Relaxed surfaces of Al3Cu4 (Cmcm)

Miller indices refer to the conventional cell with roughly a = 18.7 Å, b = 4.5 Å, c = 4.2 Å. A slab's termination, or an adsorbate's site, needn't be the most stable one. Unless it was free, the lattice is the bulk crystal's, which may come from another functional.

A (001) slab (12 Al and 16 Cu atoms), relaxed in r2SCAN:
28
Lattice="4.4609 0 0 2.2305 9.4254 0 0 0 20.4795" pbc="T T F"
Al 1.362 0 6.968
Cu 3.621 1.362 7.046
Al 1.358 2.785 6.953
Al 3.589 6.641 6.953
Cu 5.852 8.064 7.046
Cu 3.608 4.036 7.053
Cu 1.378 5.389 7.053
Al 3.125 0 9.145
Al 3.115 2.77 9.15
Al 5.345 6.655 9.15
Cu 0.85 1.368 9.2
Cu 5.317 4.042 9.18
Cu 3.087 5.384 9.18
Cu 3.081 8.057 9.2
Al 1.336 0 11.335
Cu 3.611 1.368 11.28
Al 1.346 2.77 11.33
Cu 3.604 4.042 11.3
Cu 1.374 5.384 11.3
Al 3.577 6.655 11.33
Cu 5.841 8.057 11.28
Cu 0.839 1.362 13.433
Cu 5.313 4.036 13.427
Cu 3.083 5.389 13.427
Cu 3.07 8.064 13.433
Al 3.099 0 13.512
Al 3.102 2.785 13.527
Al 5.333 6.641 13.527

A (001) slab with Cl added as an adsorbate (24 Al, 1 Cl and 32 Cu atoms), relaxed in r2SCAN with the first 28 atoms held:
57
Lattice="8.9218 0 0 2.2305 9.4254 0 0 0 20.4795" pbc="T T F"
Al 1.362 0 5.718
Al 5.823 0 5.718
Al 1.358 2.785 5.703
Al 5.819 2.785 5.703
Al 3.589 6.641 5.703
Al 8.05 6.641 5.703
Cu 3.621 1.362 5.796
Cu 8.082 1.362 5.796
Cu 3.608 4.036 5.803
Cu 8.069 4.036 5.803
Cu 1.378 5.389 5.803
Cu 5.839 5.389 5.803
Cu 5.852 8.064 5.796
Cu 10.313 8.064 5.796
Al 3.125 0 7.895
Al 7.586 0 7.895
Cu 0.85 1.368 7.95
Cu 5.311 1.368 7.95
Al 3.115 2.77 7.9
Al 7.576 2.77 7.9
Cu 5.317 4.042 7.93
Cu 9.778 4.042 7.93
Cu 3.087 5.384 7.93
Cu 7.548 5.384 7.93
Al 5.345 6.655 7.9
Al 9.806 6.655 7.9
Cu 3.081 8.057 7.95
Cu 7.541 8.057 7.95
Cu 3.608 1.372 10.04
Cu 8.081 1.361 10.028
Cu 3.599 4.044 10.025
Cu 5.843 8.052 10.033
Cu 10.306 8.071 10.026
Al 1.343 2.774 10.088
Al 5.801 2.765 10.066
Cu 8.044 4.024 10.125
Cu 1.352 5.378 10.061
Cu 5.839 5.388 10.059
Al 3.566 6.648 10.08
Al 8.036 6.652 10.084
Al 3.587 9.412 10.063
Al 8.027 9.423 10.094
Cu 0.84 1.319 12.13
Cu 5.251 4.049 12.114
Cu 5.277 1.361 12.187
Cu 9.802 4.042 12.186
Cu 3.073 5.394 12.185
Cu 7.512 5.469 12.193
Al 9.824 6.698 12.241
Cu 3.074 8.082 12.185
Cu 7.52 8.076 12.197
Al 3.091 0.001 12.278
Al 7.472 2.702 12.322
Al 3.098 2.772 12.281
Al 5.295 6.671 12.287
Al 9.776 9.42 12.284
Cl 8.171 3.879 14.148

A (001) slab with Cl added as an adsorbate (24 Al, 1 Cl and 32 Cu atoms), relaxed in r2SCAN with the first 28 atoms held:
57
Lattice="8.9218 0 0 2.2305 9.4254 0 0 0 20.4795" pbc="T T F"
Al 1.362 0 5.718
Al 5.823 0 5.718
Al 1.358 2.785 5.703
Al 5.819 2.785 5.703
Al 3.589 6.641 5.703
Al 8.05 6.641 5.703
Cu 3.621 1.362 5.796
Cu 8.082 1.362 5.796
Cu 3.608 4.036 5.803
Cu 8.069 4.036 5.803
Cu 1.378 5.389 5.803
Cu 5.839 5.389 5.803
Cu 5.852 8.064 5.796
Cu 10.313 8.064 5.796
Al 3.125 0 7.895
Al 7.586 0 7.895
Cu 0.85 1.368 7.95
Cu 5.311 1.368 7.95
Al 3.115 2.77 7.9
Al 7.576 2.77 7.9
Cu 5.317 4.042 7.93
Cu 9.778 4.042 7.93
Cu 3.087 5.384 7.93
Cu 7.548 5.384 7.93
Al 5.345 6.655 7.9
Al 9.806 6.655 7.9
Cu 3.081 8.057 7.95
Cu 7.541 8.057 7.95
Cu 3.611 1.36 10.039
Cu 8.075 1.353 10.037
Cu 1.371 5.383 10.05
Cu 5.842 8.059 10.037
Cu 10.305 8.067 10.037
Al 1.338 2.762 10.079
Al 5.801 2.763 10.08
Cu 3.598 4.037 10.053
Cu 8.058 4.039 10.05
Cu 5.828 5.385 10.054
Al 3.573 6.663 10.077
Al 8.034 6.655 10.083
Al 8.035 9.423 10.084
Al 1.388 0 10.153
Cu 5.237 1.335 12.17
Cu 0.812 1.367 12.193
Cu 5.272 4.032 12.169
Cu 9.729 4.042 12.172
Cu 3.045 5.386 12.169
Cu 7.504 5.395 12.176
Cu 3.043 8.058 12.191
Cu 7.466 8.093 12.172
Al 7.528 -0.001 12.293
Al 3.06 2.767 12.274
Al 7.52 2.778 12.293
Al 9.756 6.65 12.295
Al 5.292 6.659 12.276
Al 5.249 9.424 12.895
Cl 3 0.003 15.047

A (010) slab (24 Al and 32 Cu atoms), relaxed in r2SCAN with the first 28 atoms held:
56
Lattice="4.2263 0 0 0 18.8508 0 0 0 21.4056" pbc="T T F"
Cu 1.057 5.369 9.304
Cu 1.057 8.049 9.3
Cu 1.057 10.801 9.3
Cu 1.057 13.482 9.304
Al 1.057 0 9.365
Al 1.057 2.781 9.354
Al 1.057 16.069 9.354
Al 3.17 6.644 9.822
Al 3.17 9.425 9.81
Al 3.17 12.207 9.822
Cu 3.17 1.376 9.875
Cu 3.17 4.057 9.871
Cu 3.17 14.794 9.871
Cu 3.17 17.475 9.875
Cu 1.057 1.376 11.531
Cu 1.057 4.057 11.535
Cu 1.057 14.794 11.535
Cu 1.057 17.475 11.531
Al 1.057 6.644 11.584
Al 1.057 9.425 11.595
Al 1.057 12.207 11.584
Al 3.17 0 12.041
Al 3.17 2.781 12.052
Cu 3.17 5.369 12.101
Cu 3.17 8.049 12.105
Cu 3.17 10.801 12.105
Cu 3.17 13.482 12.101
Al 3.17 16.069 12.052
Al 1.057 6.653 7.123
Al 1.057 9.425 7.141
Al 1.057 12.198 7.123
Cu 1.057 1.367 7.237
Cu 1.057 4.042 7.173
Cu 1.057 14.809 7.173
Cu 1.057 17.484 7.237
Al 3.17 0 7.447
Al 3.17 2.792 7.443
Al 3.17 16.058 7.443
Cu 3.17 5.385 7.597
Cu 3.17 8.051 7.582
Cu 3.17 10.799 7.582
Cu 3.17 13.466 7.597
Cu 1.057 5.385 13.809
Cu 1.057 8.051 13.824
Cu 1.057 10.799 13.824
Cu 1.057 13.466 13.809
Al 1.057 0 13.959
Al 1.057 2.792 13.963
Al 1.057 16.058 13.963
Cu 3.17 1.367 14.168
Cu 3.17 4.042 14.232
Cu 3.17 14.809 14.232
Cu 3.17 17.484 14.168
Al 3.17 6.653 14.283
Al 3.17 9.425 14.264
Al 3.17 12.198 14.283

A (010) slab (24 Al and 32 Cu atoms), relaxed in r2SCAN with the first 28 atoms held:
56
Lattice="4.2263 0 0 0 18.8508 0 0 0 21.4056" pbc="T T F"
Cu 1.057 4.042 5.923
Al 1.057 6.653 5.873
Al 1.057 9.425 5.891
Al 1.057 12.198 5.873
Cu 1.057 14.809 5.923
Cu 1.057 1.367 5.987
Cu 1.057 17.484 5.987
Al 3.17 0 6.197
Al 3.17 2.792 6.193
Al 3.17 16.058 6.193
Cu 3.17 5.385 6.347
Cu 3.17 8.051 6.332
Cu 3.17 10.799 6.332
Cu 3.17 13.466 6.347
Al 1.057 0 8.115
Al 1.057 2.781 8.104
Cu 1.057 5.369 8.054
Cu 1.057 8.049 8.05
Cu 1.057 10.801 8.05
Cu 1.057 13.482 8.054
Al 1.057 16.069 8.104
Cu 3.17 1.376 8.625
Cu 3.17 4.057 8.621
Al 3.17 6.644 8.572
Al 3.17 9.425 8.56
Al 3.17 12.207 8.572
Cu 3.17 14.794 8.621
Cu 3.17 17.475 8.625
Cu 1.057 4.055 10.311
Cu 1.057 14.796 10.311
Cu 1.057 1.381 10.356
Al 1.057 6.64 10.414
Al 1.057 12.21 10.414
Cu 1.057 17.47 10.356
Al 1.057 9.425 10.478
Al 3.17 0 10.722
Cu 3.17 8.035 10.713
Cu 3.17 10.815 10.713
Al 3.17 2.778 10.762
Cu 3.17 5.36 10.805
Cu 3.17 13.49 10.805
Al 3.17 16.073 10.762
Cu 1.057 5.372 12.589
Cu 1.057 8.037 12.626
Cu 1.057 10.814 12.626
Cu 1.057 13.479 12.589
Al 1.057 0 12.708
Al 1.057 2.788 12.715
Al 1.057 16.063 12.715
Cu 3.17 1.357 12.882
Al 3.17 9.425 12.917
Cu 3.17 17.494 12.882
Cu 3.17 4.033 12.953
Al 3.17 6.655 12.981
Al 3.17 12.196 12.981
Cu 3.17 14.818 12.953

A (010) slab with Cl added as an adsorbate (48 Al, 1 Cl and 64 Cu atoms), relaxed in r2SCAN with the first 56 atoms held:
113
Lattice="8.4527 0 0 0 18.8508 0 0 0 21.4056" pbc="T T F"
Cu 1.057 4.042 5.923
Cu 5.283 4.042 5.923
Al 1.057 6.653 5.873
Al 5.283 6.653 5.873
Al 1.057 9.425 5.891
Al 5.283 9.425 5.891
Al 1.057 12.198 5.873
Al 5.283 12.198 5.873
Cu 1.057 14.809 5.923
Cu 5.283 14.809 5.923
Cu 1.057 1.367 5.987
Cu 5.283 1.367 5.987
Cu 1.057 17.484 5.987
Cu 5.283 17.484 5.987
Al 3.17 0 6.197
Al 7.396 0 6.197
Al 3.17 2.792 6.193
Al 7.396 2.792 6.193
Al 3.17 16.058 6.193
Al 7.396 16.058 6.193
Cu 3.17 5.385 6.347
Cu 7.396 5.385 6.347
Cu 3.17 8.051 6.332
Cu 7.396 8.051 6.332
Cu 3.17 10.799 6.332
Cu 7.396 10.799 6.332
Cu 3.17 13.466 6.347
Cu 7.396 13.466 6.347
Al 1.057 0 8.115
Al 5.283 0 8.115
Al 1.057 2.781 8.104
Al 5.283 2.781 8.104
Cu 1.057 5.369 8.054
Cu 5.283 5.369 8.054
Cu 1.057 8.049 8.05
Cu 5.283 8.049 8.05
Cu 1.057 10.801 8.05
Cu 5.283 10.801 8.05
Cu 1.057 13.482 8.054
Cu 5.283 13.482 8.054
Al 1.057 16.069 8.104
Al 5.283 16.069 8.104
Cu 3.17 1.376 8.625
Cu 7.396 1.376 8.625
Cu 3.17 4.057 8.621
Cu 7.396 4.057 8.621
Al 3.17 6.644 8.572
Al 7.396 6.644 8.572
Al 3.17 9.425 8.56
Al 7.396 9.425 8.56
Al 3.17 12.207 8.572
Al 7.396 12.207 8.572
Cu 3.17 14.794 8.621
Cu 7.396 14.794 8.621
Cu 3.17 17.475 8.625
Cu 7.396 17.475 8.625
Cu 1.053 4.06 10.315
Cu 5.285 4.06 10.315
Cu 1.054 14.789 10.312
Cu 5.284 14.789 10.312
Cu 1.055 1.381 10.37
Cu 5.283 1.381 10.37
Al 1.052 6.637 10.383
Al 5.287 6.636 10.383
Al 1.048 9.424 10.424
Al 5.291 9.424 10.423
Al 1.055 12.202 10.428
Al 5.284 12.202 10.428
Cu 1.057 17.47 10.368
Cu 5.282 17.47 10.368
Al 3.169 0.001 10.728
Al 7.396 0.001 10.726
Cu 3.17 8.039 10.699
Cu 3.169 10.803 10.713
Cu 7.396 10.795 10.718
Al 3.169 2.783 10.762
Al 7.396 2.788 10.768
Cu 3.169 5.361 10.802
Cu 7.396 5.374 10.827
Cu 3.169 13.491 10.797
Cu 7.396 13.48 10.813
Al 3.169 16.069 10.763
Al 7.396 16.068 10.765
Cu 7.396 8.036 10.946
Cu 1.082 8.047 12.522
Cu 5.257 8.047 12.522
Cu 1.046 5.385 12.576
Cu 5.292 5.385 12.576
Cu 1.045 10.768 12.612
Cu 5.293 10.769 12.612
Cu 1.054 13.478 12.594
Cu 5.283 13.478 12.594
Al 1.057 0.001 12.715
Al 5.281 0.001 12.715
Al 1.054 2.802 12.724
Al 5.284 2.802 12.725
Al 1.056 16.055 12.726
Al 5.282 16.055 12.726
Cu 3.169 1.365 12.889
Cu 7.395 1.365 12.886
Al 3.169 9.411 12.919
Cu 3.169 17.49 12.888
Cu 7.395 17.492 12.886
Cu 3.169 4.046 12.955
Cu 7.395 4.044 12.984
Al 3.169 6.649 12.982
Al 3.169 12.188 12.959
Al 7.395 12.184 12.995
Cu 3.169 14.806 12.959
Cu 7.395 14.807 12.964
Al 7.395 9.433 13.137
Al 7.395 6.611 13.177
Cl 7.394 8.059 15.086

A (010) slab with Cl added as an adsorbate (48 Al, 1 Cl and 64 Cu atoms), relaxed in r2SCAN with the first 56 atoms held:
113
Lattice="8.4527 0 0 0 18.8508 0 0 0 21.4056" pbc="T T F"
Cu 1.057 4.042 5.923
Cu 5.283 4.042 5.923
Al 1.057 6.653 5.873
Al 5.283 6.653 5.873
Al 1.057 9.425 5.891
Al 5.283 9.425 5.891
Al 1.057 12.198 5.873
Al 5.283 12.198 5.873
Cu 1.057 14.809 5.923
Cu 5.283 14.809 5.923
Cu 1.057 1.367 5.987
Cu 5.283 1.367 5.987
Cu 1.057 17.484 5.987
Cu 5.283 17.484 5.987
Al 3.17 0 6.197
Al 7.396 0 6.197
Al 3.17 2.792 6.193
Al 7.396 2.792 6.193
Al 3.17 16.058 6.193
Al 7.396 16.058 6.193
Cu 3.17 5.385 6.347
Cu 7.396 5.385 6.347
Cu 3.17 8.051 6.332
Cu 7.396 8.051 6.332
Cu 3.17 10.799 6.332
Cu 7.396 10.799 6.332
Cu 3.17 13.466 6.347
Cu 7.396 13.466 6.347
Al 1.057 0 8.115
Al 5.283 0 8.115
Al 1.057 2.781 8.104
Al 5.283 2.781 8.104
Cu 1.057 5.369 8.054
Cu 5.283 5.369 8.054
Cu 1.057 8.049 8.05
Cu 5.283 8.049 8.05
Cu 1.057 10.801 8.05
Cu 5.283 10.801 8.05
Cu 1.057 13.482 8.054
Cu 5.283 13.482 8.054
Al 1.057 16.069 8.104
Al 5.283 16.069 8.104
Cu 3.17 1.376 8.625
Cu 7.396 1.376 8.625
Cu 3.17 4.057 8.621
Cu 7.396 4.057 8.621
Al 3.17 6.644 8.572
Al 7.396 6.644 8.572
Al 3.17 9.425 8.56
Al 7.396 9.425 8.56
Al 3.17 12.207 8.572
Al 7.396 12.207 8.572
Cu 3.17 14.794 8.621
Cu 7.396 14.794 8.621
Cu 3.17 17.475 8.625
Cu 7.396 17.475 8.625
Cu 1.044 4.056 10.292
Cu 5.296 4.056 10.292
Cu 1.057 14.792 10.311
Cu 5.282 14.792 10.311
Cu 1.048 1.387 10.369
Cu 5.292 1.387 10.369
Al 1.048 6.641 10.383
Al 5.291 6.641 10.383
Al 1.054 12.207 10.428
Al 5.285 12.207 10.428
Cu 1.056 17.474 10.368
Cu 5.284 17.474 10.368
Al 1.057 9.42 10.493
Al 5.282 9.42 10.493
Al 3.17 0.003 10.722
Al 7.396 0.008 10.729
Cu 3.17 8.021 10.714
Cu 7.396 8.032 10.723
Cu 3.17 10.812 10.703
Cu 7.396 10.806 10.705
Al 3.17 2.782 10.756
Al 7.396 2.811 10.809
Cu 3.17 5.357 10.78
Cu 3.17 13.491 10.806
Cu 7.396 13.494 10.805
Al 3.17 16.07 10.762
Al 7.396 16.071 10.761
Cu 7.396 5.382 10.949
Cu 1.071 5.367 12.515
Cu 5.268 5.367 12.515
Cu 1.046 8.012 12.615
Cu 5.293 8.012 12.615
Cu 1.058 10.802 12.641
Cu 5.281 10.802 12.641
Cu 1.057 13.48 12.597
Cu 5.282 13.48 12.597
Al 1.069 2.784 12.709
Al 5.271 2.784 12.709
Al 1.057 16.051 12.724
Al 5.283 16.051 12.724
Al 1.057 18.845 12.715
Al 5.283 18.845 12.715
Cu 3.17 1.353 12.886
Cu 7.396 1.35 12.906
Cu 3.17 4.038 12.949
Al 3.17 9.408 12.906
Al 7.396 9.419 12.922
Cu 3.17 17.491 12.88
Cu 7.396 17.491 12.885
Al 3.17 6.639 12.99
Al 3.17 12.193 12.98
Al 7.396 12.192 12.976
Cu 3.17 14.813 12.963
Cu 7.396 14.812 12.962
Cu 7.396 3.994 13.09
Al 7.396 6.65 13.223
Cl 7.396 5.545 15.157
